Relaxed structures: Cmcm ZrSi2(021) on F-43m InP(110)

5 cells of ZrSi2(021) on 6 of InP(110), with [11-2] along [1-10]; the film is strained by −1.1% and −2.3% in the plane and +1.1% along its normal. The learned potential PET-MAD placed the film on the substrate, for up to three pairs of terminations. DFT then relaxed up to 6 Å on each side of the interface, with the rest of the substrate held and the rest of the film rigid, and the same atoms of each slab alone.

The interface (66 In, 66 P, 80 Si and 40 Zr atoms), relaxed in r2SCAN+rVV10:
252
Lattice="-8.3241 0 0 -4.162 -17.658 0 0 0 48" pbc="T T F"
P -10.407 -13.423 6.586
P -6.245 -13.423 6.586
P -6.245 -7.537 6.586
P -2.083 -7.537 6.586
P -6.245 -1.651 6.586
P -2.083 -1.651 6.586
In -8.327 -12.19 7.247
In -4.165 -12.19 7.247
In -8.327 -6.304 7.247
In -4.165 -6.304 7.247
In -8.327 -0.418 7.247
In -4.165 -0.418 7.247
In -10.403 -14.728 8.806
In -6.24 -14.728 8.806
In -10.403 -8.842 8.806
In -6.24 -8.842 8.806
In -6.24 -2.956 8.806
In -2.079 -2.956 8.806
P -8.322 -16.192 8.906
P -4.16 -16.192 8.906
P -8.322 -10.306 8.906
P -4.16 -10.306 8.906
P -8.322 -4.42 8.906
P -4.16 -4.42 8.906
P -10.404 -13.275 10.94
P -6.242 -13.275 10.94
P -6.242 -7.389 10.94
P -2.08 -7.389 10.94
P -6.242 -1.503 10.94
P -2.08 -1.503 10.94
In -8.322 -11.793 11
In -4.16 -11.793 11
In -8.322 -5.907 11
In -4.16 -5.907 11
In -8.322 -0.021 11
In -4.16 -0.021 11
P -8.324 -16.186 13.046
P -4.162 -16.186 13.046
In -10.405 -14.715 13.046
In -6.243 -14.715 13.046
P -8.324 -10.3 13.046
P -4.162 -10.3 13.046
In -6.243 -8.829 13.046
In -2.081 -8.829 13.046
P -8.324 -4.415 13.046
P -4.162 -4.415 13.046
In -6.243 -2.943 13.046
In -2.081 -2.943 13.046
P -10.405 -13.243 15.127
P -6.243 -13.243 15.127
In -8.324 -11.772 15.127
In -4.162 -11.772 15.127
P -6.243 -7.357 15.127
P -2.081 -7.357 15.127
In -8.324 -5.886 15.127
In -4.162 -5.886 15.127
P -6.243 -1.472 15.127
P -2.081 -1.472 15.127
In -4.162 0 15.127
In 0 0 15.127
P -8.324 -16.186 17.208
P -4.162 -16.186 17.208
In -10.405 -14.715 17.208
In -6.243 -14.715 17.208
P -8.324 -10.3 17.208
P -4.162 -10.3 17.208
In -6.243 -8.829 17.208
In -2.081 -8.829 17.208
P -8.324 -4.415 17.208
P -4.162 -4.415 17.208
In -6.243 -2.943 17.208
In -2.081 -2.943 17.208
P -10.405 -13.243 19.289
P -6.243 -13.243 19.289
In -8.324 -11.772 19.289
In -4.162 -11.772 19.289
P -6.243 -7.357 19.289
P -2.081 -7.357 19.289
In -8.324 -5.886 19.289
In -4.162 -5.886 19.289
P -6.243 -1.472 19.289
P -2.081 -1.472 19.289
In -4.162 0 19.289
In 0 0 19.289
P -8.324 -16.186 21.37
P -4.162 -16.186 21.37
In -10.405 -14.715 21.37
In -6.243 -14.715 21.37
P -8.324 -10.3 21.37
P -4.162 -10.3 21.37
In -6.243 -8.829 21.37
In -2.081 -8.829 21.37
P -8.324 -4.415 21.37
P -4.162 -4.415 21.37
In -6.243 -2.943 21.37
In -2.081 -2.943 21.37
P -10.42 -13.258 23.437
P -6.249 -13.175 23.358
In -8.355 -11.794 23.394
In -4.132 -11.786 23.37
In -4.201 -0.055 23.414
In -0.023 -0.058 23.41
P -6.215 -7.354 23.476
P -2.052 -7.374 23.508
In -8.315 -5.87 23.486
In -4.126 -5.877 23.478
P -6.265 -1.526 23.524
P -2.108 -1.494 23.491
P -4.345 -16.164 25.412
P -8.478 -16.137 25.4
In -6.402 -14.667 25.357
P -3.948 -10.396 25.432
P -8.161 -10.348 25.432
In -10.573 -14.751 25.483
In -5.989 -8.908 25.514
In -10.206 -8.885 25.595
P -4.144 -4.454 25.615
P -8.381 -4.377 25.588
In -6.254 -2.951 25.688
In -2.157 -2.844 25.672
In -4.264 -12.086 27.325
In -8.39 -11.729 27.496
P -6.454 -13.442 27.608
In -5.034 -16.852 27.728
In -7.953 -5.766 27.686
In -3.091 -5.502 27.743
P -2.734 -1.222 27.742
In -8.448 -16.786 27.829
P -10.348 -13.649 27.84
P -6.403 -7.87 27.767
P -10.09 -7.744 27.871
P -6.638 -1.933 28.113
Si -11.002 -17.541 29.027
Si -5.852 -3.804 29.131
Si -3.694 -14.276 29.205
Si -4.253 -10.405 29.224
Si -5.001 -6.933 29.189
Si -6.883 -14.957 29.47
Si -8.667 -7.803 29.702
Si -1.156 -4.308 29.662
Si -1.866 -0.921 29.811
Si -7.794 -11.256 29.889
Zr -4.545 -1.436 30.099
Zr -9.561 -15.463 30.203
Zr -10.426 -11.941 30.257
Zr -2.937 -8.368 30.345
Zr -6.321 -9.103 30.425
Zr -3.771 -4.872 30.449
Zr -4.666 -16.299 30.548
Zr -5.483 -12.714 30.468
Zr -7.938 -2.181 30.538
Zr -7.179 -5.632 30.58
Si -8.118 -13.341 31.102
Si -7.334 -16.893 31.177
Si -9.033 -9.743 31.212
Si -1.491 -6.202 31.21
Si -2.303 -2.768 31.245
Si -10.558 -17.618 31.44
Si -11.428 -14.043 31.535
Si -3.963 -10.531 31.537
Si -5.661 -3.421 31.518
Si -4.823 -6.989 31.579
Si -5.235 -14.513 32.493
Si -6.078 -10.982 32.489
Si -6.922 -7.468 32.517
Si -7.752 -3.934 32.533
Si -0.19 -0.432 32.515
Si -8.534 -15.265 32.83
Si -9.387 -11.737 32.865
Si -10.233 -8.179 32.91
Si -3.568 -1.135 32.85
Si -2.709 -4.681 32.952
Zr -11.147 -15.857 33.515
Zr -3.671 -12.316 33.547
Zr -4.519 -8.787 33.556
Zr -5.344 -5.236 33.559
Zr -6.174 -1.714 33.553
Zr -6.273 -16.633 33.792
Zr -7.106 -13.091 33.795
Zr -7.946 -9.555 33.815
Zr -8.765 -6.027 33.846
Zr -1.285 -2.488 33.836
Si -8.906 -17.202 34.525
Si -9.738 -13.671 34.525
Si -10.571 -10.139 34.525
Si -3.079 -6.607 34.525
Si -3.911 -3.076 34.525
Si -4.703 -14.413 34.859
Si -5.535 -10.881 34.859
Si -6.367 -7.35 34.859
Si -7.2 -3.818 34.859
Si -8.032 -0.287 34.859
Si -6.815 -14.876 35.83
Si -7.647 -11.344 35.83
Si -8.48 -7.813 35.83
Si -9.312 -4.281 35.83
Si -1.82 -0.75 35.83
Si -10.103 -15.616 36.165
Si -10.935 -12.085 36.165
Si -3.444 -8.553 36.165
Si -4.276 -5.021 36.165
Si -5.109 -1.49 36.165
Zr -4.398 -16.199 36.842
Zr -5.231 -12.668 36.842
Zr -6.063 -9.136 36.842
Zr -6.896 -5.604 36.842
Zr -7.728 -2.073 36.842
Zr -7.85 -16.969 37.114
Zr -8.683 -13.437 37.114
Zr -9.515 -9.906 37.114
Zr -2.023 -6.374 37.114
Zr -2.856 -2.843 37.114
Si -10.455 -17.55 37.792
Si -11.287 -14.018 37.792
Si -3.796 -10.487 37.792
Si -4.628 -6.955 37.792
Si -5.46 -3.424 37.792
Si -6.215 -14.748 38.213
Si -7.048 -11.217 38.213
Si -7.88 -7.685 38.213
Si -8.713 -4.154 38.213
Si -1.221 -0.622 38.213
Si -8.354 -15.219 39.141
Si -9.187 -11.687 39.141
Si -10.019 -8.155 39.141
Si -2.527 -4.624 39.141
Si -3.36 -1.092 39.141
Si -11.729 -15.975 39.512
Si -4.237 -12.444 39.512
Si -5.069 -8.912 39.512
Si -5.902 -5.381 39.512
Si -6.734 -1.849 39.512
Zr -6.041 -16.562 40.237
Zr -6.873 -13.031 40.237
Zr -7.706 -9.499 40.237
Zr -8.538 -5.968 40.237
Zr -1.046 -2.436 40.237
Zr -9.44 -17.324 40.401
Zr -10.272 -13.792 40.401
Zr -2.78 -10.261 40.401
Zr -3.613 -6.729 40.401
Zr -4.445 -3.197 40.401
Si -4.488 -14.363 41.013
Si -5.321 -10.831 41.013
Si -6.153 -7.299 41.013
Si -6.985 -3.768 41.013
Si -7.818 -0.236 41.013
Si -8.16 -15.177 41.48
Si -8.993 -11.646 41.48
Si -9.825 -8.114 41.48
Si -2.333 -4.582 41.48
Si -3.166 -1.051 41.48

The strained slab of Cmcm ZrSi2(021) alone (80 Si and 40 Zr atoms), relaxed in r2SCAN+rVV10:
120
Lattice="-8.3241 0 0 -4.162 -17.658 0 0 0 25.6" pbc="T T F"
Si -10.866 -17.637 6.665
Si -3.375 -14.106 6.665
Si -4.207 -10.574 6.665
Si -5.04 -7.042 6.665
Si -5.872 -3.511 6.665
Si -7.031 -14.901 7.089
Si -7.863 -11.37 7.089
Si -8.696 -7.838 7.089
Si -1.204 -4.306 7.089
Si -2.036 -0.775 7.089
Zr -9.579 -15.474 7.756
Zr -10.412 -11.943 7.756
Zr -2.92 -8.411 7.756
Zr -3.752 -4.88 7.756
Zr -4.585 -1.348 7.756
Zr -4.622 -16.258 7.931
Zr -5.454 -12.726 7.931
Zr -6.286 -9.195 7.931
Zr -7.119 -5.663 7.931
Zr -7.951 -2.132 7.931
Si -7.273 -16.828 8.607
Si -8.106 -13.296 8.607
Si -8.938 -9.765 8.607
Si -9.771 -6.233 8.607
Si -2.279 -2.702 8.607
Si -10.687 -17.595 8.991
Si -11.519 -14.063 8.991
Si -4.028 -10.532 8.991
Si -4.86 -7 8.991
Si -5.693 -3.469 8.991
Si -5.307 -14.538 9.927
Si -6.14 -11.007 9.927
Si -6.972 -7.475 9.927
Si -7.804 -3.943 9.927
Si -0.313 -0.412 9.927
Si -8.537 -15.251 10.341
Si -9.369 -11.72 10.341
Si -10.202 -8.188 10.341
Si -2.71 -4.657 10.341
Si -3.542 -1.125 10.341
Zr -11.161 -15.839 11.006
Zr -3.669 -12.308 11.006
Zr -4.502 -8.776 11.006
Zr -5.334 -5.245 11.006
Zr -6.166 -1.713 11.006
Zr -6.271 -16.614 11.31
Zr -7.104 -13.083 11.31
Zr -7.936 -9.551 11.31
Zr -8.768 -6.02 11.31
Zr -1.277 -2.488 11.31
Si -8.897 -17.195 11.983
Si -9.729 -13.663 11.983
Si -10.561 -10.132 11.983
Si -3.07 -6.6 11.983
Si -3.902 -3.068 11.983
Si -4.693 -14.406 12.318
Si -5.526 -10.874 12.318
Si -6.358 -7.342 12.318
Si -7.191 -3.811 12.318
Si -8.023 -0.279 12.318
Si -6.806 -14.868 13.289
Si -7.638 -11.337 13.289
Si -8.47 -7.805 13.289
Si -9.303 -4.274 13.289
Si -1.811 -0.742 13.289
Si -10.094 -15.609 13.624
Si -10.926 -12.077 13.624
Si -3.435 -8.546 13.624
Si -4.267 -5.014 13.624
Si -5.099 -1.482 13.624
Zr -4.389 -16.192 14.301
Zr -5.222 -12.66 14.301
Zr -6.054 -9.129 14.301
Zr -6.886 -5.597 14.301
Zr -7.719 -2.065 14.301
Zr -7.841 -16.962 14.573
Zr -8.674 -13.43 14.573
Zr -9.506 -9.898 14.573
Zr -2.014 -6.367 14.573
Zr -2.847 -2.835 14.573
Si -10.446 -17.543 15.251
Si -11.278 -14.011 15.251
Si -3.786 -10.479 15.251
Si -4.619 -6.948 15.251
Si -5.451 -3.416 15.251
Si -6.206 -14.741 15.672
Si -7.038 -11.209 15.672
Si -7.871 -7.678 15.672
Si -8.703 -4.146 15.672
Si -1.212 -0.615 15.672
Si -8.345 -15.211 16.6
Si -9.177 -11.68 16.6
Si -10.01 -8.148 16.6
Si -2.518 -4.616 16.6
Si -3.35 -1.085 16.6
Si -11.719 -15.968 16.971
Si -4.228 -12.436 16.971
Si -5.06 -8.905 16.971
Si -5.892 -5.373 16.971
Si -6.725 -1.842 16.971
Zr -6.032 -16.555 17.696
Zr -6.864 -13.024 17.696
Zr -7.696 -9.492 17.696
Zr -8.529 -5.96 17.696
Zr -1.037 -2.429 17.696
Zr -9.43 -17.317 17.86
Zr -10.263 -13.785 17.86
Zr -2.771 -10.253 17.86
Zr -3.604 -6.722 17.86
Zr -4.436 -3.19 17.86
Si -4.479 -14.355 18.472
Si -5.311 -10.824 18.472
Si -6.144 -7.292 18.472
Si -6.976 -3.76 18.472
Si -7.809 -0.229 18.472
Si -8.151 -15.17 18.939
Si -8.983 -11.638 18.939
Si -9.816 -8.107 18.939
Si -2.324 -4.575 18.939
Si -3.157 -1.043 18.939
